Relaxed structures from a DFT study of In on Al's site at the threading mixed (a+c) dislocation in AlN (P63mc)

They can include metastable forms and reference structures, such as a clean host or a free molecule. Learned potentials proposed many of the starting structures, and made any amorphous part.

The defect in the dipole's cell (Al335InN336), relaxed in r2SCAN:
672
Lattice="18.421 -18.8895 1.8583 18.7425 18.8895 -2.6399 0 0 9.9566" pbc="T T T"
N 22.886 11.658 -1.555
N 16.702 11.743 -1.477
Al 27.481 7.23 -1.42
N 19.824 11.698 -1.434
N 15.291 14.507 -1.373
Al 25.931 9.856 -1.276
N 18.457 14.419 -1.259
N 21.546 14.377 -1.291
Al 24.426 7.212 -1.082
Al 13.498 9.945 -1.145
Al 26.038 4.581 -1.04
Al 15.11 7.204 -0.997
Al 22.868 9.875 -1.006
Al 24.453 12.523 -1.028
N 20.378 17.097 -0.987
N 17.294 17.151 -0.979
Al 18.255 7.215 -0.884
Al 21.361 7.203 -0.912
Al 16.651 9.921 -0.944
Al 19.781 9.896 -0.897
Al 15.135 12.657 -0.938
Al 27.881 2.014 -0.754
Al 16.832 4.514 -0.795
Al 19.952 4.518 -0.765
Al 23.023 4.52 -0.837
Al 18.294 12.599 -0.803
Al 21.398 12.571 -0.832
Al 34.487 0.983 -0.655
Al 31.41 1.236 -0.658
Al 24.843 1.848 -0.666
Al 18.682 1.818 -0.573
Al 21.768 1.818 -0.594
Al 16.943 15.33 -0.614
Al 20.057 15.283 -0.588
Al 29.573 -0.489 -0.511
Al 23.591 -0.881 -0.367
Al 26.661 -0.807 -0.368
Al 18.893 18.008 -0.286
N 31.827 4.627 -0.154
Al 25.461 -3.565 -0.09
Al 9.439 0.45 -0.074
N 30.388 -4.281 -0.003
Al 6.548 0.776 0.05
Al 33.413 3.696 -0.04
N 7.101 4.416 -0.015
Al 28.65 -3.454 0.134
Al 3.49 0.866 0.054
Al 27.196 -6.241 0.202
Al 13.18 -3.684 0.233
N 28.967 4.61 0.347
N 8.841 7.104 0.309
Al 5.435 3.538 0.385
N 10.378 4.271 0.483
N 27.427 7.247 0.456
N 10.411 9.922 0.469
Al 30.359 -6.124 0.56
N 8.711 -4.663 0.626
Al 8.623 3.433 0.603
N 25.891 9.882 0.608
Al 11.765 -6.372 0.704
Al 7.201 6.21 0.704
N 11.968 7.118 0.66
N 7.166 -7.275 0.784
Al 30.504 3.796 0.816
N 26.028 4.562 0.837
N 24.406 7.213 0.805
N 13.521 9.947 0.772
N 32.628 -1.586 0.906
Al 29.003 6.39 0.866
N 15.125 7.193 0.916
N 22.844 9.889 0.886
N 24.405 12.561 0.859
Al 10.246 -9.011 0.971
Al 10.268 -3.876 0.993
N 13.679 4.41 0.967
Al 10.366 6.125 1.048
N 18.265 7.208 1.019
N 21.359 7.201 0.984
Al 27.465 9.005 1.031
N 16.661 9.924 0.963
N 19.774 9.903 1.002
N 15.153 12.67 0.97
Al 32.219 -3.413 1.096
N 27.93 1.937 1.131
N 16.853 4.494 1.113
N 19.969 4.505 1.135
N 23.034 4.508 1.055
N 18.282 12.616 1.098
N 21.366 12.596 1.064
Al 8.737 -6.411 1.196
N 5.812 -4.575 1.157
N 34.49 1.033 1.25
N 31.407 1.414 1.239
N 24.87 1.822 1.235
Al 11.939 8.974 1.204
N 12.502 1.609 1.33
N 15.608 1.76 1.318
N 18.704 1.799 1.33
N 21.792 1.8 1.307
Al 25.973 6.348 1.309
N 16.906 15.348 1.29
N 20.008 15.317 1.313
N 29.555 -0.542 1.366
Al 27.581 3.725 1.386
Al 13.556 6.257 1.422
Al 24.401 8.987 1.367
Al 13.517 11.784 1.367
N 7.788 -1.969 1.493
N 20.53 -0.91 1.542
N 23.612 -0.902 1.533
N 26.673 -0.843 1.527
Al 12.162 3.437 1.543
Al 22.92 6.306 1.545
Al 15.074 9.022 1.463
Al 22.903 11.653 1.533
N 4.717 -1.837 1.596
N 11.319 -1.334 1.631
N 14.355 -0.998 1.637
N 17.444 -0.921 1.574
Al 34.256 -0.807 1.595
Al 16.712 6.313 1.6
Al 19.834 6.311 1.636
Al 18.217 9.012 1.581
Al 21.326 8.989 1.551
Al 16.689 11.724 1.592
Al 19.823 11.684 1.644
N 18.848 18.047 1.612
N 22.329 -14.385 1.708
N 19.21 -14.336 1.721
Al 7.374 -3.749 1.72
N 22.353 -3.62 1.747
Al 15.321 3.58 1.721
Al 24.599 3.631 1.65
Al 15.258 14.452 1.688
N 19.251 -3.616 1.762
N 25.486 -3.594 1.818
Al 31.316 -0.518 1.762
N 9.413 0.482 1.789
Al 18.448 3.612 1.781
Al 21.542 3.61 1.759
N 33.411 3.779 1.826
Al 18.436 14.385 1.814
Al 21.533 14.354 1.792
Al 18.834 -17.982 1.932
N 16.134 -14.282 1.876
N 20.937 -11.684 1.871
N 24.086 -11.732 1.933
N 22.556 -9.017 1.941
N 20.946 -6.317 1.884
N 24.073 -6.32 1.928
N 16.179 -3.637 1.867
N 6.557 0.816 1.939
Al 23.374 0.916 1.95
Al 26.465 0.987 1.897
Al 29.55 1.329 1.93
N 17.834 -11.647 1.966
N 19.435 -8.992 1.96
N 17.848 -6.309 1.965
Al 4.382 -3.646 1.971
N 28.672 -3.473 2.034
Al 14.129 0.831 2.012
N 3.509 0.894 1.952
Al 17.2 0.895 1.996
Al 20.285 0.904 1.983
Al 33.04 1.994 2.047
N 16.345 -8.982 2.131
N 25.701 -9.023 2.066
N 27.224 -6.257 2.112
N 13.154 -3.761 2.1
Al 17.28 17.102 2.092
Al 20.355 17.068 2.089
Al 20.736 -15.297 2.207
N 14.753 -11.623 2.244
N 14.781 -6.344 2.184
Al 19.024 -1.804 2.216
Al 22.109 -1.802 2.196
Al 25.2 -1.766 2.214
Al 28.295 -1.634 2.226
Al 11.173 0.52 2.176
Al 17.665 -15.262 2.284
Al 15.951 -1.826 2.286
Al 9.483 -1.487 2.33
Al 6.336 -1.019 2.273
Al 3.232 -0.926 2.325
N 5.458 3.572 2.292
Al 19.378 -12.578 2.446
Al 22.48 -12.615 2.423
N 13.265 -8.976 2.441
Al 20.823 -4.507 2.386
Al 23.944 -4.497 2.415
Al 12.901 -1.971 2.394
Al 20.989 -9.9 2.514
Al 19.411 -7.199 2.529
Al 22.514 -7.21 2.503
N 30.408 -6.132 2.482
Al 17.746 -4.507 2.458
N 8.637 3.435 2.492
Al 16.314 -12.539 2.631
Al 17.904 -9.88 2.618
Al 24.112 -9.927 2.562
Al 25.655 -7.192 2.613
N 11.715 -6.345 2.583
Al 27.122 -4.411 2.569
Al 8.19 1.592 2.647
Al 2.027 1.801 2.649
N 30.411 3.75 2.591
N 7.229 6.227 2.613
N 11.716 -11.6 2.663
Al 16.348 -7.203 2.693
Al 14.722 -4.553 2.653
Al 5.109 1.742 2.65
N 28.936 6.394 2.738
Al 27.251 -9.943 2.759
N 10.143 -3.664 2.764
Al 31.968 4.641 2.823
Al 14.838 -9.86 2.872
N 10.198 -8.994 2.85
Al 28.803 -7.116 2.876
N 27.415 8.991 2.916
Al 13.297 -7.21 3.006
N 32.166 -3.437 2.974
Al 7.105 4.376 3.047
N 10.421 6.126 2.97
Al 13.274 -12.492 3.058
N 8.683 -6.361 3.074
Al 11.703 -4.556 3.099
Al 30.428 -4.297 3.083
N 11.974 8.962 3.121
N 27.496 3.665 3.244
N 25.922 6.317 3.197
Al 11.783 -9.85 3.257
N 13.584 6.242 3.333
N 24.364 8.971 3.256
N 13.543 11.791 3.284
Al 10.258 -7.246 3.444
N 12.144 3.447 3.435
Al 29.029 4.663 3.409
N 22.882 6.281 3.44
Al 8.812 7.091 3.369
N 15.092 9.019 3.374
N 21.308 8.982 3.447
N 22.887 11.658 3.423
N 34.223 -0.782 3.484
N 24.54 3.591 3.541
N 16.708 6.299 3.506
N 19.811 6.293 3.536
N 18.216 9.01 3.485
Al 10.383 9.916 3.531
N 16.703 11.74 3.501
N 19.826 11.694 3.543
N 7.276 -3.665 3.586
N 31.289 -0.535 3.627
N 15.3 3.559 3.628
Al 10.424 4.298 3.569
Al 27.473 7.251 3.568
N 15.292 14.499 3.604
Al 8.83 -4.625 3.742
N 18.415 3.586 3.684
N 21.497 3.578 3.658
Al 11.95 7.127 3.72
Al 25.928 9.862 3.702
N 18.461 14.408 3.718
N 21.547 14.375 3.687
N 18.849 -17.949 3.835
N 26.427 0.948 3.795
N 29.542 1.332 3.822
Al 13.498 9.944 3.834
Al 7.213 -7.258 3.88
N 4.316 -3.601 3.863
N 14.103 0.797 3.908
N 17.164 0.862 3.895
N 20.242 0.871 3.884
N 23.327 0.877 3.851
N 33.041 2.016 3.911
Al 26.053 4.581 3.94
Al 24.425 7.213 3.896
Al 24.453 12.524 3.95
Al 32.627 -1.662 3.976
Al 13.656 4.452 4.029
Al 15.11 7.204 3.982
Al 16.651 9.919 4.035
Al 22.867 9.875 3.972
Al 15.135 12.654 4.04
N 17.305 17.124 3.994
N 20.381 17.092 3.991
N 20.756 -15.27 4.108
N 18.983 -1.837 4.115
N 22.071 -1.835 4.097
N 25.168 -1.803 4.115
N 28.259 -1.683 4.119
N 11.154 0.551 4.052
Al 23.027 4.521 4.142
Al 18.255 7.214 4.094
Al 21.361 7.203 4.067
Al 19.781 9.894 4.082
Al 21.398 12.57 4.147
N 17.679 -15.225 4.175
N 15.911 -1.864 4.182
N 9.427 -1.384 4.232
N 6.279 -0.966 4.175
N 3.179 -0.881 4.226
Al 27.886 2.033 4.223
Al 16.833 4.514 4.184
Al 19.953 4.518 4.213
Al 18.295 12.594 4.175
N 19.379 -12.557 4.341
N 22.493 -12.592 4.326
Al 5.825 -4.598 4.254
N 20.794 -4.528 4.287
N 23.929 -4.518 4.323
N 12.882 -2.024 4.273
Al 34.509 0.951 4.323
Al 31.421 1.222 4.325
Al 24.844 1.85 4.318
N 20.985 -9.891 4.414
N 19.388 -7.206 4.425
N 22.506 -7.216 4.407
N 17.705 -4.533 4.351
Al 12.504 1.674 4.4
Al 15.592 1.791 4.392
Al 18.682 1.818 4.406
Al 21.769 1.818 4.385
Al 16.947 15.315 4.364
Al 20.057 15.28 4.39
N 16.308 -12.503 4.515
N 17.886 -9.868 4.509
N 24.123 -9.921 4.469
N 25.665 -7.203 4.526
N 14.661 -4.586 4.538
N 27.123 -4.442 4.486
Al 29.568 -0.48 4.501
N 8.14 1.654 4.538
N 1.986 1.844 4.548
N 5.069 1.79 4.55
Al 17.369 -17.036 4.563
N 16.308 -7.211 4.581
Al 7.736 -2.044 4.591
Al 20.51 -0.891 4.619
Al 23.592 -0.88 4.611
Al 26.661 -0.803 4.612
N 27.279 -9.953 4.676
Al 4.687 -1.87 4.674
Al 11.291 -1.214 4.726
Al 14.342 -0.955 4.712
Al 17.428 -0.896 4.651
N 31.926 4.686 4.71
Al 18.893 18.002 4.688
Al 19.258 -14.369 4.799
Al 22.353 -14.415 4.781
N 14.806 -9.851 4.757
N 28.835 -7.134 4.794
Al 19.239 -3.597 4.84
Al 22.333 -3.6 4.821
Al 33.466 3.675 4.818
N 13.253 -12.474 4.933
Al 20.955 -11.696 4.949
N 13.242 -7.232 4.891
Al 25.462 -3.563 4.889
Al 9.44 0.45 4.905
Al 16.24 -14.298 4.974
Al 24.082 -11.745 5.002
Al 19.449 -8.987 5.042
Al 22.552 -9.014 5.015
Al 17.856 -6.293 5.048
Al 20.94 -6.303 4.961
Al 24.056 -6.303 5.001
N 11.62 -4.632 4.968
N 30.389 -4.284 4.975
Al 16.179 -3.609 4.952
Al 6.55 0.776 5.028
Al 3.494 0.865 5.032
N 7.104 4.417 4.963
Al 17.879 -11.655 5.054
N 11.737 -9.861 5.136
Al 25.682 -9.022 5.134
Al 28.653 -3.453 5.116
Al 16.377 -8.972 5.216
Al 27.196 -6.24 5.181
Al 13.181 -3.683 5.211
Al 14.836 -11.614 5.334
N 10.201 -7.272 5.323
Al 14.803 -6.32 5.278
N 28.928 4.703 5.252
N 8.842 7.104 5.287
Al 5.439 3.538 5.363
N 10.411 9.923 5.448
Al 13.313 -8.981 5.537
Al 30.359 -6.126 5.538
N 10.38 4.271 5.462
N 27.426 7.268 5.451
N 8.712 -4.664 5.603
Al 8.626 3.433 5.582
Al 30.482 3.889 5.559
N 11.968 7.119 5.638
N 25.888 9.889 5.587
Al 11.768 -11.607 5.746
Al 11.767 -6.372 5.682
Al 7.203 6.21 5.682
N 7.165 -7.271 5.761
N 26.046 4.562 5.819
N 24.404 7.215 5.782
N 13.521 9.947 5.751
N 24.403 12.564 5.838
Al 10.249 -9.012 5.946
N 32.624 -1.6 5.882
N 13.679 4.41 5.946
Al 29.008 6.426 5.858
N 15.125 7.193 5.894
N 16.661 9.924 5.942
N 22.843 9.891 5.864
N 15.154 12.67 5.949
Al 10.269 -3.877 5.97
N 23.039 4.508 6.033
Al 10.367 6.126 6.026
N 18.265 7.208 5.997
N 21.359 7.201 5.962
Al 27.463 9.021 6.014
N 19.774 9.904 5.981
N 21.365 12.597 6.043
N 5.812 -4.574 6.135
Al 32.219 -3.419 6.073
N 27.937 1.964 6.099
N 16.854 4.494 6.092
N 19.971 4.505 6.113
N 18.281 12.618 6.078
Al 8.738 -6.412 6.173
N 34.556 0.958 6.217
N 31.485 1.338 6.216
N 24.873 1.822 6.215
Al 11.94 8.975 6.183
N 12.502 1.609 6.308
N 15.609 1.76 6.296
N 18.705 1.799 6.308
N 21.793 1.801 6.286
Al 25.971 6.35 6.283
Al 24.401 8.989 6.345
Al 13.517 11.785 6.345
N 20.007 15.317 6.291
N 16.903 15.353 6.27
N 29.547 -0.504 6.359
Al 27.624 3.754 6.375
Al 13.556 6.257 6.401
Al 15.074 9.022 6.441
N 17.332 -16.996 6.459
N 7.789 -1.969 6.471
N 20.53 -0.909 6.52
N 23.611 -0.902 6.51
N 26.669 -0.836 6.503
Al 12.162 3.438 6.521
Al 22.921 6.306 6.524
Al 21.326 8.99 6.529
Al 22.902 11.654 6.512
N 4.718 -1.838 6.574
N 11.32 -1.333 6.61
N 14.356 -0.998 6.615
N 17.444 -0.921 6.552
Al 34.263 -0.847 6.572
Al 24.61 3.631 6.625
N 33.601 3.63 6.641
Al 16.712 6.313 6.579
Al 19.834 6.311 6.615
Al 18.217 9.012 6.56
Al 16.688 11.725 6.571
Al 19.822 11.686 6.623
N 18.845 18.048 6.588
N 22.336 -14.384 6.684
N 19.229 -14.334 6.692
Al 7.374 -3.749 6.699
N 19.252 -3.615 6.74
N 22.353 -3.619 6.725
Al 31.302 -0.512 6.746
Al 15.322 3.581 6.699
Al 21.546 3.61 6.737
Al 15.257 14.453 6.667
N 16.195 -14.258 6.843
N 20.943 -11.682 6.849
N 16.179 -3.635 6.845
N 25.487 -3.591 6.797
N 9.413 0.482 6.767
Al 18.449 3.612 6.759
Al 18.434 14.389 6.793
Al 21.532 14.356 6.77
Al 18.843 -17.984 6.912
N 24.089 -11.732 6.912
N 17.847 -11.64 6.947
N 19.439 -8.988 6.939
N 22.558 -9.016 6.919
N 17.85 -6.306 6.942
N 20.947 -6.316 6.862
N 24.074 -6.318 6.906
Al 4.382 -3.646 6.949
N 6.559 0.816 6.918
N 3.515 0.893 6.931
Al 23.378 0.917 6.928
Al 26.489 1.001 6.864
Al 29.64 1.533 6.937
N 25.702 -9.022 7.045
N 28.674 -3.464 7.014
Al 14.13 0.832 6.99
Al 17.2 0.896 6.974
Al 20.286 0.905 6.961
Al 33.114 1.911 6.966
N 16.352 -8.972 7.105
N 27.225 -6.254 7.091
N 13.155 -3.76 7.078
Al 17.276 17.114 7.074
Al 20.352 17.07 7.066
Al 20.747 -15.296 7.184
N 14.79 -11.591 7.214
N 14.782 -6.341 7.162
Al 19.024 -1.803 7.194
Al 22.109 -1.801 7.174
Al 25.202 -1.76 7.192
Al 28.3 -1.612 7.194
Al 11.173 0.52 7.155
Al 17.692 -15.257 7.263
Al 15.952 -1.825 7.264
Al 9.484 -1.489 7.308
Al 6.336 -1.02 7.251
Al 3.233 -0.927 7.303
N 30.186 3.54 7.32
N 5.465 3.572 7.271
Al 19.385 -12.578 7.423
Al 22.484 -12.614 7.402
N 13.27 -8.971 7.423
Al 17.748 -4.504 7.436
Al 20.823 -4.506 7.365
Al 23.945 -4.495 7.393
Al 12.901 -1.969 7.372
Al 20.992 -9.899 7.492
Al 24.113 -9.926 7.54
Al 19.413 -7.197 7.507
Al 22.515 -7.208 7.481
N 30.408 -6.13 7.461
Al 27.124 -4.405 7.546
N 8.641 3.436 7.472
Al 16.33 -12.534 7.612
N 11.71 -11.583 7.618
Al 17.909 -9.875 7.594
Al 25.656 -7.19 7.591
N 11.715 -6.341 7.561
Al 14.722 -4.551 7.632
Al 8.191 1.592 7.626
Al 5.111 1.742 7.628
Al 2.033 1.8 7.626
N 7.231 6.227 7.591
Al 27.252 -9.942 7.737
Al 16.352 -7.197 7.67
N 10.143 -3.661 7.742
In 32.001 4.492 7.721
N 28.968 6.333 7.747
N 10.199 -8.988 7.827
Al 14.851 -9.842 7.855
Al 28.803 -7.115 7.854
N 10.422 6.126 7.949
N 27.421 8.98 7.897
Al 13.3 -12.44 7.981
Al 13.298 -7.205 7.985
N 32.166 -3.437 7.955
Al 7.107 4.376 8.026
N 8.683 -6.358 8.052
Al 11.703 -4.552 8.077
Al 30.426 -4.293 8.059
N 11.974 8.963 8.099
Al 11.783 -9.845 8.235
N 25.92 6.313 8.169
N 24.365 8.97 8.234
N 27.48 3.657 8.251
N 13.584 6.242 8.311
Al 8.813 7.092 8.348
N 13.543 11.793 8.263
Al 10.259 -7.242 8.422
N 12.144 3.447 8.414
Al 29.049 4.579 8.434
N 22.882 6.282 8.419
N 15.092 9.02 8.352
N 21.308 8.983 8.425
N 34.215 -0.771 8.469
N 24.531 3.587 8.516
Al 10.423 4.297 8.546
N 16.708 6.3 8.484
N 19.811 6.294 8.515
N 18.216 9.012 8.463
Al 10.384 9.916 8.509
N 7.275 -3.664 8.565
N 31.293 -0.533 8.621
N 15.3 3.559 8.606
N 21.494 3.578 8.635
Al 8.83 -4.622 8.721
N 18.414 3.586 8.662
Al 11.95 7.128 8.698
N 18.868 -17.959 8.811
N 4.314 -3.6 8.841
N 23.325 0.875 8.829
N 26.424 0.942 8.771
N 29.544 1.334 8.826
Al 7.212 -7.252 8.86
N 14.103 0.797 8.886
N 17.164 0.862 8.873
N 20.241 0.87 8.862
N 33.02 2.061 8.87
Al 32.628 -1.662 8.953
N 11.154 0.551 9.03
Al 13.655 4.452 9.007
N 20.775 -15.271 9.087
N 18.983 -1.837 9.093
N 22.07 -1.835 9.076
N 25.167 -1.804 9.094
N 28.255 -1.685 9.093
N 17.733 -15.237 9.155
Al 5.824 -4.596 9.233
N 15.91 -1.864 9.161
N 9.426 -1.384 9.211
N 6.277 -0.965 9.154
N 3.177 -0.88 9.204
N 19.385 -12.558 9.321
N 22.496 -12.591 9.305
N 17.705 -4.532 9.33
N 20.793 -4.529 9.265
N 23.928 -4.519 9.301
N 12.882 -2.024 9.252
N 20.986 -9.891 9.392
N 24.124 -9.921 9.448
N 19.387 -7.206 9.403
N 22.506 -7.216 9.386
Al 12.503 1.674 9.379
Al 15.592 1.791 9.37
Al 17.385 -17.047 9.532
N 16.308 -12.522 9.502
N 17.886 -9.87 9.487
N 25.665 -7.203 9.505
N 14.661 -4.586 9.516
N 27.122 -4.442 9.463
N 8.139 1.654 9.516
N 1.98 1.845 9.527
N 5.066 1.79 9.528
N 16.31 -7.209 9.56
Al 7.735 -2.043 9.57
Al 17.427 -0.896 9.63
Al 20.51 -0.891 9.597
N 27.279 -9.952 9.654
N 14.815 -9.842 9.742
Al 4.686 -1.869 9.652
Al 11.29 -1.214 9.705
Al 14.342 -0.955 9.691
Al 19.28 -14.371 9.781
Al 22.36 -14.415 9.76
N 13.241 -12.371 9.84
N 28.835 -7.133 9.772
Al 19.239 -3.596 9.819
Al 22.333 -3.601 9.799
Al 16.28 -14.33 9.937
Al 20.957 -11.695 9.928
N 13.24 -7.232 9.869
Al 20.94 -6.304 9.94
N 11.619 -4.632 9.946
Al 16.178 -3.609 9.93
Al 17.879 -11.659 10.031
Al 24.083 -11.744 9.981
Al 19.449 -8.988 10.02
Al 22.552 -9.014 9.993
Al 17.856 -6.292 10.027
Al 24.055 -6.304 9.979
N 11.727 -9.86 10.118
Al 25.682 -9.022 10.112
Al 16.382 -8.969 10.198
Al 14.838 -11.61 10.311
N 10.198 -7.271 10.302
Al 14.803 -6.32 10.256
Al 13.31 -8.982 10.513
Al 11.777 -11.604 10.741
N 17.323 -16.997 11.434
